Relaxed structures from a DFT study of these cases:
- interstitial O in TiAl3 (I4/mmm)
- a neutral Al vacancy in TiAl3 (I4/mmm); the lowest of the inequivalent Al sites
- O trapped at a vacancy of Al in TiAl3 (I4/mmm); the lowest of the inequivalent Al sites
- a neutral Ti vacancy in TiAl3 (I4/mmm)
- O trapped at a vacancy of Ti in TiAl3 (I4/mmm)
- O migration by the interstitial mechanism in TiAl3 (I4/mmm)

They can include metastable forms, forms that only their symmetry keeps from distorting, and reference structures, such as a clean host or a free molecule. Many lattices were held, and may come from another functional. Learned potentials proposed many of the starting structures, and made any amorphous part.

A supercell (81 Al, 1 O and 27 Ti atoms), relaxed in r2SCAN:
109
Lattice="-11.4657 0 0 0 11.4657 0 5.7329 -5.7329 -12.8346" pbc="T T T"
Ti -5.619 -5.732 -12.832
Ti 1.799 -5.733 -12.833
Al -3.837 0 -12.833
Al 0.015 0 -12.833
Al 3.822 -3.85 -12.714
Al 3.82 3.85 -12.715
Al -5.731 -3.834 -10.687
Al -1.911 -3.808 -10.692
Al 1.909 -3.833 -10.688
Al -3.826 -1.906 -10.696
Al 0.004 -1.907 -10.696
Al 3.822 -1.899 -10.67
Al -5.733 0 -10.694
Al -1.911 0 -10.695
Al 1.912 0 -10.694
Al -3.826 1.907 -10.697
Al 0.005 1.907 -10.696
Al 3.822 1.899 -10.67
Al -5.73 3.834 -10.688
Al -1.911 3.808 -10.692
Al 1.909 3.834 -10.688
Al -3.795 5.734 -10.684
Al -0.027 5.732 -10.684
Al 3.822 5.734 -10.533
Ti -3.818 -3.82 -8.553
Ti -0.002 -3.821 -8.553
Al -5.731 -1.909 -8.551
Al -1.911 -1.908 -8.554
Al 1.909 -1.909 -8.552
Ti -3.821 0 -8.558
Ti -0.001 0.001 -8.558
Ti 3.822 0 -8.555
Al -5.731 1.909 -8.552
Al -1.911 1.908 -8.554
Al 1.909 1.909 -8.551
Ti -3.82 3.82 -8.553
Ti -0.003 3.82 -8.554
Al -1.911 5.733 -8.551
Ti -7.643 3.819 -8.531
Al -5.722 5.733 -8.51
Al 1.901 5.732 -8.51
Ti -7.644 7.647 -8.531
Al -7.644 -1.917 -6.418
Al -3.825 -1.913 -6.42
Al 0.003 -1.913 -6.419
Al -5.74 -0.001 -6.426
Al -1.911 0 -6.423
Al 1.918 0.001 -6.426
Al -7.644 1.916 -6.418
Al -3.825 1.912 -6.419
Al 0.003 1.913 -6.419
Al -5.73 3.824 -6.411
Al -1.911 3.823 -6.411
Al 1.908 3.824 -6.411
Al -7.644 5.733 -6.406
Al -3.815 5.733 -6.408
Al -0.006 5.733 -6.408
Al -5.729 7.641 -6.41
Al -1.911 7.642 -6.411
Al 1.908 7.642 -6.411
Al -7.644 0 -4.286
Al -3.858 -0.001 -4.315
Al 0.036 0 -4.314
Ti -9.539 1.922 -4.289
Ti -5.748 1.921 -4.29
Ti -1.911 1.912 -4.27
Al -7.644 3.833 -4.284
Al -3.824 3.822 -4.277
Al 0.002 3.823 -4.277
Ti -5.727 5.733 -4.277
Ti -1.911 5.733 -4.277
Ti 1.905 5.732 -4.277
Al -7.644 7.633 -4.283
Al -3.824 7.643 -4.277
Al 0.002 7.643 -4.277
Ti -9.54 9.544 -4.289
Ti -5.748 9.543 -4.289
Ti -1.911 9.553 -4.27
Al -1.911 0 -2.389
Al -9.543 0 -2.155
Al -5.745 0 -2.155
Al -7.644 1.923 -2.151
Al -3.873 1.941 -2.183
Al 0.052 1.942 -2.183
Al -7.644 9.542 -2.151
Al -3.873 9.525 -2.183
Al 0.051 9.525 -2.183
Al -9.549 3.84 -2.143
Al -5.739 3.839 -2.142
Al -1.911 3.801 -2.129
Al -7.644 5.733 -2.138
Al -3.81 5.732 -2.14
Al -0.012 5.733 -2.14
Al -9.549 7.626 -2.142
Al -5.738 7.627 -2.143
Al -1.911 7.665 -2.129
O -1.907 0 -0.549
Ti -7.644 0 -0.007
Al -9.526 1.938 -0.002
Al -5.762 1.936 -0.003
Ti -7.643 3.842 0
Ti -3.809 3.798 0
Ti -0.013 3.798 0
Al -1.911 5.733 -0.001
Ti -7.643 7.624 0
Ti -3.809 7.667 0
Ti -0.014 7.668 0
Al -9.526 9.529 -0.002
Al -5.76 9.53 -0.003

A supercell (81 Al, 1 O and 27 Ti atoms), relaxed in r2SCAN:
109
Lattice="-11.4657 0 0 0 11.4657 0 5.7329 -5.7329 -12.8346" pbc="T T T"
Al -3.808 -3.822 -12.793
Al -0.013 -3.822 -12.794
Ti -5.723 -1.902 -12.826
Ti -1.911 -1.905 -12.831
Ti 1.903 -1.903 -12.827
Al 3.822 0.013 -12.794
Ti -5.727 1.911 -12.831
Ti 1.906 1.911 -12.831
Al 3.822 3.809 -12.794
Ti -5.724 5.725 -12.826
Ti -1.911 5.727 -12.831
Ti 1.903 5.724 -12.827
Al 3.822 -3.822 -12.675
Al -5.72 -3.822 -10.672
Al -1.911 -3.822 -10.686
Al 1.899 -3.822 -10.672
Al -3.819 -1.905 -10.693
Al -0.003 -1.906 -10.693
Al 3.822 -1.899 -10.672
Al -5.727 0.003 -10.693
Al -1.911 0.001 -10.699
Al 1.906 0.003 -10.693
Al -3.821 1.911 -10.699
Al -0.001 1.911 -10.699
Al 3.822 1.911 -10.687
Al -5.728 3.819 -10.693
Al -1.911 3.821 -10.699
Al 1.905 3.819 -10.694
Al -3.818 5.728 -10.693
Al -0.003 5.727 -10.693
Al 3.822 5.72 -10.672
Ti -0.001 -3.822 -8.554
Al -5.734 -1.912 -8.55
Al -1.911 -1.915 -8.564
Ti -3.825 -0.003 -8.568
Ti 0.003 -0.003 -8.568
Ti 3.822 0.001 -8.554
Al -5.737 1.911 -8.564
Al -1.911 1.911 -8.581
Al 1.915 1.911 -8.564
Ti -7.644 3.821 -8.554
Ti -3.824 3.824 -8.568
Ti 0.003 3.825 -8.568
Al -5.733 5.734 -8.55
Al -1.91 5.736 -8.564
Al 1.912 5.734 -8.551
Ti -7.644 7.644 -8.553
Ti -3.82 7.644 -8.554
Al 1.912 -1.912 -8.55
Al -1.911 -0.021 -6.462
Al -3.843 1.911 -6.462
Al 0.022 1.911 -6.462
Al -1.911 3.843 -6.462
Al -7.643 -1.912 -6.418
Al -3.822 -1.916 -6.423
Al 0.001 -1.916 -6.423
Al -5.738 -0.001 -6.423
Al 1.917 -0.001 -6.423
Al -7.644 1.911 -6.419
Al -5.738 3.823 -6.423
Al 1.916 3.823 -6.423
Al -7.644 5.734 -6.418
Al -3.823 5.738 -6.423
Al 0.001 5.738 -6.423
Al -5.734 7.644 -6.418
Al -1.911 7.644 -6.419
Al 1.913 7.643 -6.418
Ti -1.911 1.911 -4.409
Ti -1.911 -1.888 -4.271
Al -7.643 0.006 -4.28
Al -3.838 -0.016 -4.309
Al 0.018 -0.017 -4.311
Ti -5.71 1.911 -4.271
Ti 1.889 1.911 -4.272
Al -7.644 3.816 -4.28
Al -3.839 3.839 -4.31
Al 0.017 3.839 -4.311
Ti -9.552 5.735 -4.28
Ti -5.734 5.735 -4.279
Ti -1.911 5.71 -4.271
Al -7.643 7.644 -4.28
Al -3.815 7.645 -4.28
Al -0.006 7.644 -4.28
Ti -9.552 9.552 -4.28
Ti -5.735 9.552 -4.28
O -1.903 1.914 -2.453
Al -1.912 -0.055 -2.07
Al -9.549 -0.013 -2.148
Al -5.739 -0.015 -2.147
Al -7.644 1.911 -2.135
Al -3.88 1.91 -2.069
Al 0.06 1.912 -2.069
Al -9.55 3.837 -2.148
Al -5.739 3.835 -2.148
Al -1.911 3.878 -2.07
Al -7.643 5.738 -2.144
Al -3.835 5.738 -2.148
Al 0.014 5.737 -2.148
Al -9.551 7.644 -2.144
Al -5.737 7.643 -2.144
Al -1.911 7.644 -2.136
Al -7.644 9.55 -2.144
Al -3.836 9.55 -2.147
Al 0.012 9.55 -2.148
Al -9.551 5.736 -0.001
Al -5.736 5.736 -0.002
Ti -7.644 7.644 -0.001
Al -9.551 9.551 -0.002
Al -5.736 9.551 -0.001

A supercell (81 Al, 1 O and 27 Ti atoms), relaxed in r2SCAN:
109
Lattice="-11.4657 0 0 0 11.4657 0 5.7329 -5.7329 -12.8346" pbc="T T T"
Al -0.01 -3.814 -12.83
Al 3.825 -3.826 -12.771
Ti -1.898 -1.897 -12.828
Ti -5.704 -1.828 -12.811
Al -3.8 0.022 -12.82
Al 0.01 -0.009 -12.823
Al 3.815 0.011 -12.83
Ti -5.731 1.918 -12.829
Ti -1.89 1.891 -12.829
Ti 1.898 1.899 -12.828
Al -0.021 3.8 -12.82
Ti -5.642 5.643 -12.795
Ti -1.917 5.732 -12.829
Ti 1.828 5.704 -12.81
Al -5.73 -3.816 -10.708
Al -1.908 -3.813 -10.688
Al 1.901 -3.821 -10.687
Al -3.816 -1.899 -10.688
Al 0.003 -1.911 -10.689
Al 3.822 -1.901 -10.687
Al -5.732 0.011 -10.687
Al -1.902 -0.002 -10.682
Al 1.912 -0.002 -10.689
Al -3.806 1.904 -10.681
Al 0.003 1.902 -10.682
Al 3.813 1.908 -10.688
Al -5.728 3.795 -10.672
Al -1.903 3.806 -10.681
Al 1.9 3.816 -10.688
Al -3.795 5.728 -10.672
Al -0.011 5.732 -10.687
Al 3.816 5.73 -10.708
Ti -3.823 -3.818 -8.557
Ti -0.001 -3.82 -8.551
Ti 3.824 -3.823 -8.563
Al -5.736 -1.908 -8.556
Al -1.911 -1.911 -8.553
Al 1.913 -1.912 -8.554
Ti -3.822 0 -8.552
Ti 3.82 0.001 -8.551
Al -5.736 1.911 -8.554
Al -1.909 1.909 -8.552
Al 1.911 1.912 -8.553
Ti -3.821 3.822 -8.555
Ti 0 3.823 -8.552
Ti 3.819 3.824 -8.557
Al -5.732 5.733 -8.559
Al -1.911 5.736 -8.554
Al 1.908 5.737 -8.556
Ti 0.003 -0.002 -8.549
Al -7.643 -1.912 -6.42
Al -3.823 -1.911 -6.42
Al 0.003 -1.911 -6.417
Al -5.741 -0.001 -6.423
Al -1.911 0.001 -6.426
Al 1.911 -0.003 -6.417
Al -7.646 1.909 -6.414
Al -3.827 1.914 -6.423
Al 0 1.912 -6.426
Al -5.737 3.824 -6.422
Al -1.914 3.828 -6.423
Al 1.912 3.824 -6.421
Al -7.644 5.733 -6.422
Al -3.824 5.738 -6.422
Al 0.001 5.741 -6.423
Al -5.732 7.644 -6.422
Al -1.908 7.647 -6.414
Al 1.912 7.643 -6.42
Ti -1.908 -1.901 -4.266
Al -7.641 -0.001 -4.28
Al -3.841 0.008 -4.327
Al 0.003 -0.003 -4.305
Ti -5.741 1.917 -4.285
Ti -1.924 1.925 -4.314
Ti 1.902 1.909 -4.266
Al -7.643 3.825 -4.285
Al -3.83 3.831 -4.287
Al -0.007 3.842 -4.328
Ti -9.548 5.736 -4.279
Ti -5.733 5.734 -4.285
Ti -1.916 5.742 -4.285
Al -7.638 7.639 -4.292
Al -3.824 7.643 -4.285
Al 0.001 7.642 -4.28
Ti -9.541 9.541 -4.283
Ti -5.736 9.549 -4.279
Al -2.067 -0.097 -2.212
Al -9.495 -0.02 -2.151
Al -3.851 1.922 -2.154
Al 0.099 2.069 -2.214
Al -1.921 3.85 -2.154
Al 0.02 9.496 -2.151
Al -5.741 -0.002 -2.145
Al -7.637 1.923 -2.137
Al -5.732 3.825 -2.142
Al -9.502 3.872 -2.118
Al -7.622 5.741 -2.143
Al -3.825 5.733 -2.142
Al 0.003 5.741 -2.145
Al -9.538 7.629 -2.143
Al -5.74 7.623 -2.143
Al -1.922 7.637 -2.137
Al -7.628 9.538 -2.143
Al -3.872 9.503 -2.118
O -0.971 0.974 -1.258
Al -9.542 1.945 -0.004
Ti -3.811 3.812 -0.001
Al -9.502 9.502 -0.003
Al -1.944 9.544 -0.004

A supercell (80 Al, 1 O and 27 Ti atoms), relaxed in r2SCAN:
108
Lattice="-11.4657 0 0 0 11.4657 0 5.7329 -5.7329 -12.8346" pbc="T T T"
Ti -1.911 -5.732 -12.833
Al -3.834 -3.836 -12.83
Al 0.012 -3.837 -12.83
Ti -5.679 -1.882 -12.809
Ti -1.909 -1.917 -12.831
Ti 1.857 -1.886 -12.809
Al -3.79 0.025 -12.828
Al -0.03 0.025 -12.828
Ti -5.73 1.913 -12.833
Ti -1.91 1.919 -12.832
Al 3.823 3.847 -12.831
Ti -5.712 5.713 -12.831
Ti 1.894 5.715 -12.831
O 3.822 -1.836 -12.556
Al -5.68 -3.848 -10.675
Al -1.91 -3.826 -10.684
Al 1.859 -3.849 -10.675
Al -3.803 -1.909 -10.68
Al -0.018 -1.91 -10.679
Al -5.693 0.024 -10.664
Al -1.91 0.009 -10.681
Al 1.872 0.023 -10.664
Al -3.813 1.924 -10.687
Al -0.008 1.924 -10.687
Al 3.821 1.909 -10.7
Al -5.734 3.82 -10.695
Al -1.911 3.817 -10.69
Al 1.912 3.821 -10.696
Al -3.807 5.716 -10.692
Al -0.014 5.715 -10.693
Al 3.824 5.753 -10.741
Al 3.821 -1.955 -10.603
Ti 3.821 -3.821 -8.587
Ti 3.822 -0.014 -8.584
Al -5.736 1.909 -8.554
Al 1.915 1.91 -8.554
Ti -3.825 3.818 -8.554
Ti 0.004 3.819 -8.554
Ti 3.822 3.829 -8.561
Al -5.732 5.734 -8.566
Al -1.911 5.724 -8.553
Al 1.911 5.734 -8.567
Al -5.709 -1.916 -8.537
Al -1.91 -1.91 -8.544
Al 1.887 -1.916 -8.537
Ti -3.814 0.009 -8.544
Ti -0.006 0.008 -8.544
Al -1.91 1.916 -8.539
Ti -3.812 7.634 -8.548
Ti -0.008 7.633 -8.548
Al -7.644 -1.912 -6.422
Al -3.819 -1.908 -6.41
Al -0.002 -1.908 -6.41
Al -5.732 0 -6.417
Al -1.91 0.003 -6.406
Al 1.912 0 -6.417
Al -7.644 1.909 -6.418
Al -3.827 1.909 -6.412
Al 0.005 1.909 -6.412
Al -5.737 3.822 -6.421
Al -1.911 3.821 -6.419
Al 1.917 3.822 -6.42
Al -7.643 5.733 -6.423
Al -3.822 5.731 -6.416
Al 0.002 5.731 -6.416
Al -5.731 7.641 -6.42
Al -1.911 7.643 -6.413
Al 1.909 7.641 -6.419
Ti -5.732 -1.912 -4.278
Ti -1.91 -1.9 -4.271
Al -7.644 -0.004 -4.277
Al -3.822 0.005 -4.254
Al 0.001 0.005 -4.254
Ti -9.551 1.907 -4.277
Ti -5.735 1.906 -4.277
Ti -1.911 1.911 -4.261
Al -7.643 3.823 -4.282
Al -3.837 3.817 -4.315
Al 0.015 3.816 -4.314
Ti -5.73 5.734 -4.277
Ti -1.911 5.732 -4.281
Ti 1.91 5.735 -4.277
Al -7.643 7.644 -4.289
Al -3.819 7.647 -4.277
Al -0.001 7.646 -4.277
Ti 1.911 9.552 -4.278
Al -1.912 3.796 -2.282
Al -5.757 3.822 -2.15
Al -1.911 7.673 -2.157
Al -9.546 -0.004 -2.137
Al -5.74 -0.006 -2.136
Al -1.91 0.018 -2.091
Al -7.643 1.905 -2.142
Al -3.842 1.916 -2.123
Al 0.021 1.916 -2.122
Al -9.529 3.824 -2.149
Al -7.643 5.743 -2.143
Al -3.828 5.728 -2.14
Al 0.006 5.727 -2.14
Al -9.553 7.648 -2.14
Al -5.734 7.648 -2.14
Al -7.644 9.552 -2.141
Al -3.826 9.559 -2.135
Al 0.005 9.559 -2.135
Al -1.91 5.806 -0.066
Ti -3.824 7.645 0.001
Al -9.543 9.547 0
Al -5.745 9.547 0

A supercell (80 Al, 1 O and 27 Ti atoms), relaxed in r2SCAN:
108
Lattice="-11.4657 0 0 0 11.4657 0 5.7329 -5.7329 -12.8346" pbc="T T T"
Ti 3.95 -3.949 -12.781
Ti 1.905 -1.912 -12.831
Al -3.813 0.014 -12.832
Al -0.008 0.006 -12.831
Al 3.82 0.019 -12.83
Ti -5.723 1.907 -12.833
Ti -1.933 1.933 -12.833
Ti 1.927 1.949 -12.833
Al 3.951 3.855 -12.738
Al -5.711 -3.788 -10.651
Al -1.921 -3.82 -10.703
Al 1.903 -3.827 -10.741
Al -3.805 -1.902 -10.699
Al -0.008 -1.913 -10.7
Al 3.824 -1.897 -10.733
Al -5.721 0.009 -10.688
Al -1.909 0.008 -10.696
Al 1.901 0.002 -10.698
Al -3.809 1.914 -10.701
Al -0.002 1.919 -10.698
Al 3.815 1.89 -10.677
Al -1.914 3.813 -10.7
Al 1.917 3.818 -10.704
Al -3.781 5.724 -10.666
Al -0.022 5.727 -10.685
Al -5.73 3.78 -10.647
Al 3.785 5.739 -10.523
Ti -3.827 -3.822 -8.567
Ti 0.003 -3.818 -8.561
Ti 3.819 -3.81 -8.557
Al -5.727 -1.901 -8.563
Al -1.912 -1.912 -8.559
Al 1.905 -1.908 -8.574
Ti -0.003 0.003 -8.552
Ti 3.817 -0.012 -8.56
Al -5.734 1.9 -8.553
Al -1.911 1.914 -8.55
Al 1.912 1.908 -8.551
Ti -3.825 3.823 -8.558
Al -1.906 5.734 -8.561
Ti -3.814 0.004 -8.547
Ti -7.644 3.823 -8.547
Ti -0.001 3.818 -8.548
Al -5.727 5.737 -8.525
Al 1.899 5.735 -8.527
Al -7.643 -1.91 -6.423
Al -3.827 -1.91 -6.417
Al 0.002 -1.909 -6.423
Al -5.739 0.001 -6.421
Al -1.908 0.001 -6.415
Al 1.911 0 -6.424
Al -7.644 1.912 -6.417
Al -3.825 1.913 -6.41
Al -0.001 1.91 -6.413
Al -5.731 3.824 -6.41
Al -1.911 3.826 -6.409
Al 1.905 3.828 -6.413
Al -7.643 5.733 -6.41
Al -3.82 5.732 -6.409
Al -0.007 5.732 -6.416
Al -5.73 7.642 -6.416
Al -1.912 7.642 -6.418
Al 1.905 7.641 -6.418
Al -7.643 0.004 -4.277
Al -3.859 -0.003 -4.306
Al 0.021 -0.002 -4.277
Ti -9.555 1.918 -4.274
Ti -5.737 1.919 -4.278
Al -7.644 3.823 -4.279
Al -3.823 3.82 -4.259
Al 0.003 3.836 -4.277
Ti -9.549 5.731 -4.289
Ti -5.729 5.728 -4.278
Ti -1.918 5.729 -4.27
Al -7.642 7.635 -4.287
Al -3.827 7.643 -4.277
Al 0.004 7.63 -4.291
Ti -9.545 9.546 -4.287
Ti -5.749 9.546 -4.293
Ti -1.908 9.555 -4.259
Ti -1.908 1.914 -4.236
Al -1.959 -0.03 -2.339
Al -9.52 -0.008 -2.177
Al -5.745 0.002 -2.151
Al 0.05 2.001 -2.2
Al 0.054 9.449 -2.216
Al -3.886 9.519 -2.18
Al -7.656 1.915 -2.135
Al -3.859 1.928 -2.123
Al -9.531 3.849 -2.14
Al -5.744 3.826 -2.133
Al -1.914 3.829 -2.088
Al -7.639 5.732 -2.138
Al -3.824 5.743 -2.133
Al -0.004 5.75 -2.145
Al -9.525 7.622 -2.143
Al -5.749 7.633 -2.14
Al -1.921 7.67 -2.119
Al -7.649 9.547 -2.136
O -1.756 -0.164 -0.54
Ti -7.651 -0.002 -0.002
Al -9.708 1.771 -0.008
Al -5.761 1.916 0
Ti -7.686 3.799 0
Ti -11.429 3.857 0
Al -5.753 9.551 -0.001
Al -9.677 9.669 -0.012
Ti -3.865 11.445 -0.003

A supercell (81 Al, 1 O and 26 Ti atoms), relaxed in r2SCAN:
108
Lattice="-11.4657 0 0 0 11.4657 0 5.7329 -5.7329 -12.8346" pbc="T T T"
Al -0.02 -3.818 -12.833
Ti 1.953 -1.968 -12.833
Al -3.833 -0.001 -12.83
Al 0.015 -0.001 -12.831
Al 3.825 0 -12.832
Al -0.019 3.816 -12.833
Al 3.989 -3.96 -12.747
Al 3.989 3.96 -12.747
Al -1.913 -3.816 -10.706
Al 1.922 -3.83 -10.709
Al -3.817 -1.914 -10.706
Al 0.006 -1.916 -10.704
Al 3.819 -1.901 -10.686
Al -5.73 -0.001 -10.689
Al -1.907 -0.001 -10.703
Al 1.912 -0.001 -10.7
Al -3.817 1.911 -10.706
Al 0.006 1.915 -10.703
Al 3.818 1.899 -10.685
Al -1.913 3.815 -10.705
Al 1.922 3.828 -10.708
Al -3.782 5.732 -10.665
Al -0.01 5.732 -10.684
Al -5.734 -3.796 -10.64
Al -5.733 3.795 -10.64
Al 3.778 5.731 -10.496
Ti -3.822 -3.823 -8.56
Al -5.732 -1.903 -8.555
Al -1.912 -1.911 -8.56
Al 1.908 -1.911 -8.557
Ti -3.818 0 -8.555
Ti 0 0 -8.556
Al -5.733 1.901 -8.555
Al -1.913 1.91 -8.561
Al 1.908 1.91 -8.556
Ti -3.823 3.822 -8.561
Al -1.906 5.732 -8.561
Ti -0.003 -3.819 -8.55
Ti 3.816 -0.001 -8.548
Ti -7.646 3.816 -8.531
Ti -0.004 3.816 -8.55
Al -5.726 5.732 -8.522
Al 1.895 5.731 -8.518
Ti -7.646 7.648 -8.531
Al -7.644 -1.911 -6.415
Al -3.828 -1.913 -6.419
Al 0 -1.909 -6.42
Al -5.742 -0.001 -6.423
Al -1.91 0 -6.424
Al 1.909 -0.001 -6.422
Al -7.645 1.91 -6.415
Al -3.828 1.911 -6.418
Al 0 1.908 -6.42
Al -5.731 3.824 -6.408
Al -1.911 3.824 -6.416
Al 1.904 3.826 -6.409
Al -7.644 5.732 -6.401
Al -3.819 5.732 -6.408
Al -0.009 5.732 -6.413
Al -5.731 7.64 -6.408
Al -1.912 7.64 -6.415
Al 1.904 7.638 -6.409
Al -7.643 -0.001 -4.276
Al -3.866 -0.001 -4.32
Al 0.019 0 -4.28
Ti -9.547 1.918 -4.28
Ti -5.747 1.921 -4.288
Ti -1.909 1.912 -4.265
Al -7.643 3.829 -4.276
Al -3.826 3.819 -4.271
Al 0.003 3.834 -4.285
Ti -5.726 5.732 -4.273
Ti -1.918 5.731 -4.279
Ti 1.913 5.732 -4.282
Al -7.643 7.635 -4.276
Al -3.826 7.645 -4.271
Al 0.002 7.63 -4.284
Ti -9.548 9.547 -4.279
Ti -5.747 9.543 -4.288
Ti -1.91 9.553 -4.265
Al -1.97 0 -2.368
Al -9.516 0 -2.179
Al -5.743 0 -2.153
Al -3.87 1.926 -2.168
Al 0.044 2.004 -2.216
Al -3.869 9.537 -2.168
Al 0.043 9.461 -2.215
Al -7.65 1.919 -2.132
Al -9.536 3.845 -2.136
Al -5.735 3.829 -2.131
Al -1.919 3.803 -2.118
Al -7.638 5.732 -2.13
Al -3.815 5.732 -2.131
Al -0.012 5.733 -2.143
Al -9.537 7.619 -2.136
Al -5.734 7.635 -2.132
Al -1.919 7.662 -2.117
Al -7.649 9.545 -2.132
O -1.722 0.001 -0.562
Ti -7.648 -0.001 -0.003
Ti -3.869 -0.001 -0.003
Al -9.682 1.795 -0.013
Ti -7.67 3.805 0.001
Ti -0.006 3.811 0
Ti -7.67 7.659 0.001
Ti -3.781 7.699 0.001
Ti -0.005 7.653 0
Al -9.68 9.668 -0.012
